Relaxed structures: SrAu2SiSe4

Films of SrAu2SiSe4 with (100) faces were cut to different thicknesses. Each has the bulk's composition, and bare surfaces. Indices refer to the conventional cell of the ordered crystal (I222). The in-plane lattice was held at the bulk's, and all atoms relaxed.

SrAu2SiSe4 (I222), relaxed in PBEsol:
{"group": "I222", "cell": {"a": 6.558, "b": 7.723, "c": 8.011}, "sites": [["Au", "4h", 0, 0.187, 0.5], ["Se", "8k", 0.1936, 0.3271, 0.1734], ["Si", "2d", 0, 0.5, 0], ["Sr", "2a", 0, 0, 0]]}

SrAu2SiSe4 (I222), relaxed in r2SCAN+D4:
{"group": "I222", "cell": {"a": 6.572, "b": 7.701, "c": 8.277}, "sites": [["Au", "4h", 0, 0.191, 0.5], ["Se", "8k", 0.1936, 0.328, 0.1671], ["Si", "2d", 0, 0.5, 0], ["Sr", "2a", 0, 0, 0]]}

The (100) surface of SrAu2SiSe4 (I222), 6.6 Å film, relaxed in r2SCAN:
16
Lattice="7.7436 0 0 0 8.4372 0 0 0 18.8176" pbc="T T F"
Se 6.377 2.913 6.013
Se 1.366 5.524 6.013
Si 0 4.219 7.337
Sr 3.872 4.219 7.534
Au 5.733 1.768 8.086
Au 2.01 6.669 8.086
Se 1.331 2.637 8.381
Se 6.412 5.8 8.381
Se 5.203 1.581 10.437
Se 2.541 6.856 10.437
Au 1.862 2.45 10.732
Au 5.882 5.987 10.732
Sr 0 0 11.283
Si 3.872 0 11.48
Se 2.505 1.305 12.805
Se 5.238 7.132 12.805

The (100) surface of SrAu2SiSe4 (I222), 6.6 Å film, relaxed in PBEsol:
16
Lattice="7.7228 0 0 0 8.0114 0 0 0 18.8176" pbc="T T F"
Se 6.327 2.704 6.021
Se 1.396 5.308 6.021
Si 0 4.006 7.314
Sr 3.861 4.006 7.654
Au 5.804 1.647 8.16
Au 1.919 6.365 8.16
Se 1.293 2.366 8.339
Se 6.43 5.645 8.339
Se 5.155 1.64 10.478
Se 2.568 6.372 10.478
Au 1.942 2.359 10.657
Au 5.781 5.653 10.657
Sr 0 0 11.163
Si 3.861 0 11.503
Se 2.465 1.302 12.797
Se 5.258 6.709 12.797

The (100) surface of SrAu2SiSe4 (I222), 6.6 Å film, relaxed in r2SCAN+D4:
16
Lattice="7.7013 0 0 0 8.2773 0 0 0 18.8176" pbc="T T F"
Se 6.336 2.827 6.004
Se 1.366 5.451 6.004
Si 0 4.139 7.319
Sr 3.851 4.139 7.557
Au 5.713 1.692 8.091
Au 1.988 6.585 8.091
Se 1.311 2.55 8.376
Se 6.391 5.728 8.376
Se 5.161 1.589 10.442
Se 2.54 6.688 10.442
Au 1.862 2.446 10.727
Au 5.839 5.831 10.727
Sr 0 0 11.261
Si 3.851 0 11.498
Se 2.485 1.312 12.813
Se 5.217 6.965 12.813

The (100) surface of SrAu2SiSe4 (I222), 6.6 Å film, relaxed in HSE06:
16
Lattice="7.7303 0 0 0 8.6484 0 0 0 18.8176" pbc="T T F"
Se 6.385 3.007 6.032
Se 1.345 5.642 6.032
Si 0 4.324 7.367
Sr 3.865 4.324 7.419
Au 5.728 1.832 8.08
Au 2.003 6.816 8.08
Se 1.373 2.779 8.385
Se 6.357 5.869 8.385
Se 5.238 1.545 10.432
Se 2.492 7.103 10.432
Au 1.863 2.492 10.738
Au 5.868 6.156 10.738
Sr 0 0 11.399
Si 3.865 0 11.451
Se 2.52 1.317 12.786
Se 5.21 7.331 12.786

The (100) surface of SrAu2SiSe4 (I222), 9.8 Å film, relaxed in r2SCAN:
24
Lattice="7.7436 0 0 0 8.4372 0 0 0 22.0964" pbc="T T F"
Se 6.451 3.1 5.914
Se 1.293 5.337 5.914
Si 0 4.219 7.469
Au 5.707 1.637 7.657
Au 2.037 6.8 7.657
Sr 3.872 4.219 7.849
Se 1.285 2.893 8.907
Se 6.459 5.545 8.907
Se 5.221 1.476 9.992
Se 2.523 6.961 9.992
Sr 0 0 11.048
Si 3.872 0 11.048
Au 1.415 4.219 11.048
Au 6.328 4.219 11.048
Se 2.523 1.476 12.105
Se 5.221 6.961 12.105
Se 6.459 2.893 13.189
Se 1.285 5.545 13.189
Sr 3.872 4.219 14.248
Au 2.037 1.637 14.439
Au 5.707 6.8 14.439
Si 0 4.219 14.628
Se 1.293 3.1 16.182
Se 6.451 5.337 16.182

The (100) surface of SrAu2SiSe4 (I222), 9.8 Å film, relaxed in PBEsol:
24
Lattice="7.7228 0 0 0 8.0114 0 0 0 22.0964" pbc="T T F"
Se 6.426 2.896 5.888
Se 1.297 5.116 5.888
Si 0 4.006 7.447
Au 5.769 1.507 7.711
Au 1.954 6.504 7.711
Sr 3.861 4.006 7.886
Se 1.272 2.677 8.906
Se 6.45 5.334 8.906
Se 5.202 1.52 10.025
Se 2.521 6.492 10.025
Sr 0 0 11.048
Si 3.861 0 11.048
Au 1.398 4.006 11.048
Au 6.324 4.006 11.048
Se 2.521 1.52 12.072
Se 5.202 6.492 12.072
Se 6.45 2.677 13.191
Se 1.272 5.334 13.191
Sr 3.861 4.006 14.211
Au 1.954 1.507 14.385
Au 5.769 6.504 14.385
Si 0 4.006 14.649
Se 1.297 2.896 16.208
Se 6.426 5.116 16.208

The (100) surface of SrAu2SiSe4 (I222), 9.8 Å film, relaxed in r2SCAN+D4:
24
Lattice="7.7013 0 0 0 8.2773 0 0 0 22.0964" pbc="T T F"
Se 6.414 3.021 5.905
Se 1.288 5.257 5.905
Si 0 4.139 7.463
Au 5.684 1.55 7.647
Au 2.018 6.728 7.647
Sr 3.851 4.139 7.857
Se 1.272 2.805 8.904
Se 6.429 5.473 8.904
Se 5.181 1.476 9.981
Se 2.52 6.801 9.981
Sr 0 0 11.048
Si 3.851 0 11.048
Au 1.412 4.139 11.048
Au 6.289 4.139 11.048
Se 2.52 1.476 12.116
Se 5.181 6.801 12.116
Se 6.429 2.805 13.192
Se 1.272 5.473 13.192
Sr 3.851 4.139 14.239
Au 2.018 1.55 14.45
Au 5.684 6.728 14.45
Si 0 4.139 14.634
Se 1.288 3.021 16.191
Se 6.414 5.257 16.191

The (100) surface of SrAu2SiSe4 (I222), 9.8 Å film, relaxed in HSE06:
24
Lattice="7.7303 0 0 0 8.6484 0 0 0 22.0964" pbc="T T F"
Se 6.45 3.182 5.941
Se 1.28 5.466 5.941
Si 0 4.324 7.49
Au 5.707 1.701 7.676
Sr 3.865 4.324 7.709
Au 2.024 6.947 7.676
Se 1.322 3.032 8.9
Se 6.408 5.616 8.9
Se 5.234 1.471 10.01
Se 2.496 7.177 10.01
Sr 0 0 11.048
Si 3.865 0 11.048
Au 1.435 4.324 11.048
Au 6.295 4.324 11.048
Se 2.496 1.471 12.086
Se 5.234 7.177 12.086
Se 6.408 3.032 13.197
Se 1.322 5.616 13.197
Au 2.024 1.701 14.421
Sr 3.865 4.324 14.387
Au 5.707 6.947 14.421
Si 0 4.324 14.606
Se 1.28 3.182 16.155
Se 6.45 5.466 16.155

The (100) surface of SrAu2SiSe4 (I222), 13.1 Å film, relaxed in r2SCAN:
32
Lattice="7.7436 0 0 0 8.4372 0 0 0 25.3753" pbc="T T F"
Se 6.351 3.111 5.929
Se 1.392 5.326 5.929
Si 0 4.219 7.371
Au 5.603 1.674 7.71
Au 2.141 6.763 7.71
Sr 3.872 4.219 8.187
Se 1.186 2.681 8.703
Se 6.557 5.756 8.703
Se 5.048 1.551 10.053
Se 2.695 6.886 10.053
Sr 0 0 10.808
Au 1.431 3.909 10.807
Au 6.312 4.528 10.807
Si 3.872 0 11.22
Se 2.386 1.13 12.545
Se 5.357 7.307 12.545
Se 6.258 3.089 12.83
Se 1.486 5.349 12.83
Si 0 4.219 14.156
Au 5.303 0.31 14.568
Sr 3.872 4.219 14.567
Au 2.441 8.128 14.568
Se 1.176 2.668 15.322
Se 6.567 5.769 15.322
Se 5.058 1.537 16.673
Se 2.686 6.9 16.673
Sr 0 0 17.189
Au 1.731 2.545 17.666
Au 6.012 5.892 17.666
Si 3.872 0 18.004
Se 2.48 1.107 19.446
Se 5.264 7.33 19.446

The (100) surface of SrAu2SiSe4 (I222), 13.1 Å film, relaxed in PBEsol:
32
Lattice="7.7228 0 0 0 8.0114 0 0 0 25.3753" pbc="T T F"
Se 6.348 2.889 5.917
Se 1.375 5.122 5.917
Si 0 4.006 7.374
Au 5.668 1.515 7.759
Au 2.055 6.497 7.759
Sr 3.861 4.006 8.128
Se 1.201 2.464 8.695
Se 6.522 5.547 8.695
Se 5.058 1.548 10.078
Se 2.665 6.463 10.078
Au 1.401 3.67 10.807
Au 6.322 4.342 10.807
Sr 0 0 10.922
Si 3.861 0 11.23
Se 2.418 1.161 12.581
Se 5.304 6.851 12.581
Se 6.28 2.845 12.794
Se 1.443 5.166 12.794
Si 0 4.006 14.145
Sr 3.861 4.006 14.453
Au 5.262 0.336 14.568
Au 2.46 7.675 14.568
Se 1.196 2.457 15.298
Se 6.526 5.554 15.298
Se 5.062 1.541 16.68
Se 2.661 6.47 16.68
Sr 0 0 17.247
Au 1.807 2.491 17.617
Au 5.916 5.52 17.617
Si 3.861 0 18.001
Se 2.486 1.117 19.458
Se 5.237 6.895 19.458

The (100) surface of SrAu2SiSe4 (I222), 13.1 Å film, relaxed in r2SCAN+D4:
32
Lattice="7.7013 0 0 0 8.2773 0 0 0 25.3753" pbc="T T F"
Se 6.311 3.032 5.921
Se 1.39 5.245 5.921
Si 0 4.139 7.363
Au 5.569 1.592 7.701
Au 2.133 6.686 7.701
Sr 3.851 4.139 8.184
Se 1.177 2.59 8.689
Se 6.524 5.687 8.689
Se 5.014 1.539 10.048
Se 2.687 6.738 10.048
Sr 0 0 10.8
Au 1.424 3.802 10.801
Au 6.277 4.475 10.801
Si 3.851 0 11.234
Se 2.368 1.12 12.56
Se 5.334 7.157 12.56
Se 6.218 3.018 12.815
Se 1.483 5.259 12.815
Si 0 4.139 14.141
Au 5.275 0.336 14.574
Sr 3.851 4.139 14.576
Au 2.426 7.941 14.574
Se 1.163 2.6 15.327
Se 6.538 5.678 15.327
Se 5.028 1.549 16.687
Se 2.674 6.729 16.687
Sr 0 0 17.191
Au 1.718 2.547 17.674
Au 5.983 5.73 17.674
Si 3.851 0 18.013
Se 2.46 1.106 19.455
Se 5.241 7.171 19.455

The (100) surface of SrAu2SiSe4 (I222), 16.4 Å film, relaxed in r2SCAN:
40
Lattice="7.7436 0 0 0 8.4372 0 0 0 28.6541" pbc="T T F"
Se 6.415 3.048 5.914
Se 1.329 5.389 5.914
Si 0 4.219 7.4
Au 5.695 1.658 7.741
Sr 3.872 4.219 7.723
Au 2.048 6.779 7.741
Se 1.292 2.82 8.746
Se 6.452 5.617 8.746
Se 5.393 1.266 10.086
Se 2.35 7.172 10.086
Au 1.429 4.131 10.831
Au 6.315 4.306 10.831
Si 3.872 0 11.152
Sr 0 0 11.668
Se 2.637 1.506 12.422
Se 5.106 6.932 12.422
Se 6.412 2.95 12.938
Se 1.332 5.487 12.938
Au 2.386 0 14.327
Au 5.358 0 14.327
Si 0 4.219 14.327
Sr 3.872 4.219 14.327
Se 1.332 2.95 15.716
Se 6.412 5.487 15.716
Se 5.106 1.506 16.232
Se 2.637 6.932 16.232
Sr 0 0 16.986
Si 3.872 0 17.502
Au 6.315 4.131 17.823
Au 1.429 4.306 17.823
Se 2.35 1.266 18.568
Se 5.393 7.172 18.568
Se 6.452 2.82 19.908
Se 1.292 5.617 19.908
Au 2.048 1.658 20.913
Sr 3.872 4.219 20.931
Au 5.695 6.779 20.913
Si 0 4.219 21.254
Se 1.329 3.048 22.74
Se 6.415 5.389 22.74

The (100) surface of SrAu2SiSe4 (I222), 16.4 Å film, relaxed in PBEsol:
40
Lattice="7.7228 0 0 0 8.0114 0 0 0 28.6541" pbc="T T F"
Se 6.361 2.883 5.921
Se 1.362 5.129 5.921
Si 0 4.006 7.404
Au 5.716 1.51 7.773
Au 2.007 6.501 7.773
Sr 3.861 4.006 7.964
Se 1.242 2.543 8.753
Se 6.481 5.468 8.753
Se 5.251 1.424 10.116
Se 2.472 6.587 10.116
Au 1.396 3.814 10.852
Au 6.327 4.197 10.852
Si 3.861 0 11.193
Sr 0 0 11.383
Se 2.56 1.48 12.413
Se 5.162 6.531 12.413
Se 6.387 2.76 12.913
Se 1.335 5.251 12.913
Au 2.361 0 14.327
Au 5.361 0 14.327
Si 0 4.006 14.327
Sr 3.861 4.006 14.327
Se 1.335 2.76 15.741
Se 6.387 5.251 15.741
Se 5.162 1.48 16.241
Se 2.56 6.531 16.241
Sr 0 0 17.271
Si 3.861 0 17.461
Au 6.327 3.814 17.802
Au 1.396 4.197 17.802
Se 2.472 1.424 18.538
Se 5.251 6.587 18.538
Se 6.481 2.543 19.901
Se 1.242 5.468 19.901
Sr 3.861 4.006 20.69
Au 2.007 1.51 20.881
Au 5.716 6.501 20.881
Si 0 4.006 21.25
Se 1.362 2.883 22.733
Se 6.361 5.129 22.733

The (100) surface of SrAu2SiSe4 (I222), 16.4 Å film, relaxed in r2SCAN+D4:
40
Lattice="7.7013 0 0 0 8.2773 0 0 0 28.6541" pbc="T T F"
Se 6.364 2.986 5.915
Se 1.337 5.292 5.915
Si 0 4.139 7.401
Au 5.659 1.567 7.725
Au 2.043 6.711 7.725
Sr 3.851 4.139 7.822
Se 1.261 2.708 8.748
Se 6.44 5.569 8.748
Se 5.299 1.328 10.082
Se 2.403 6.949 10.082
Au 1.422 4.01 10.837
Au 6.279 4.267 10.837
Si 3.851 0 11.169
Sr 0 0 11.541
Se 2.598 1.493 12.42
Se 5.103 6.784 12.42
Se 6.376 2.879 12.931
Se 1.325 5.398 12.931
Au 2.344 0 14.327
Au 5.357 0 14.327
Si 0 4.139 14.327
Sr 3.851 4.139 14.327
Se 1.325 2.879 15.723
Se 6.376 5.398 15.723
Se 5.103 1.493 16.234
Se 2.598 6.784 16.234
Sr 0 0 17.113
Si 3.851 0 17.485
Au 6.279 4.01 17.817
Au 1.422 4.267 17.817
Se 2.403 1.328 18.572
Se 5.299 6.949 18.572
Se 6.44 2.708 19.906
Se 1.261 5.569 19.906
Sr 3.851 4.139 20.832
Au 2.043 1.567 20.929
Au 5.659 6.711 20.929
Si 0 4.139 21.253
Se 1.337 2.986 22.739
Se 6.364 5.292 22.739

The (100) surface of SrAu2SiSe4 (I222), 16.4 Å film, relaxed in HSE06:
40
Lattice="7.7303 0 0 0 8.6484 0 0 0 28.6541" pbc="T T F"
Se 6.43 3.12 5.941
Se 1.3 5.529 5.941
Si 0 4.324 7.425
Sr 3.865 4.324 7.567
Au 5.707 1.724 7.767
Au 2.023 6.924 7.767
Se 1.34 2.979 8.754
Se 6.39 5.669 8.754
Se 5.404 1.259 10.1
Se 2.327 7.389 10.1
Au 1.448 4.28 10.846
Au 6.282 4.368 10.846
Si 3.865 0 11.15
Sr 0 0 11.668
Se 2.627 1.494 12.416
Se 5.103 7.155 12.416
Se 6.398 3.043 12.956
Se 1.332 5.605 12.956
Au 2.382 0 14.327
Au 5.348 0 14.327
Si 0 4.324 14.327
Sr 3.865 4.324 14.327
Se 1.332 3.043 15.698
Se 6.398 5.605 15.698
Se 5.103 1.494 16.238
Se 2.627 7.155 16.238
Sr 0 0 16.986
Si 3.865 0 17.504
Au 6.282 4.28 17.808
Au 1.448 4.368 17.808
Se 2.327 1.259 18.554
Se 5.404 7.389 18.554
Se 6.39 2.979 19.9
Se 1.34 5.669 19.9
Au 2.023 1.724 20.887
Au 5.707 6.924 20.887
Sr 3.865 4.324 21.087
Si 0 4.324 21.229
Se 1.3 3.12 22.713
Se 6.43 5.529 22.713
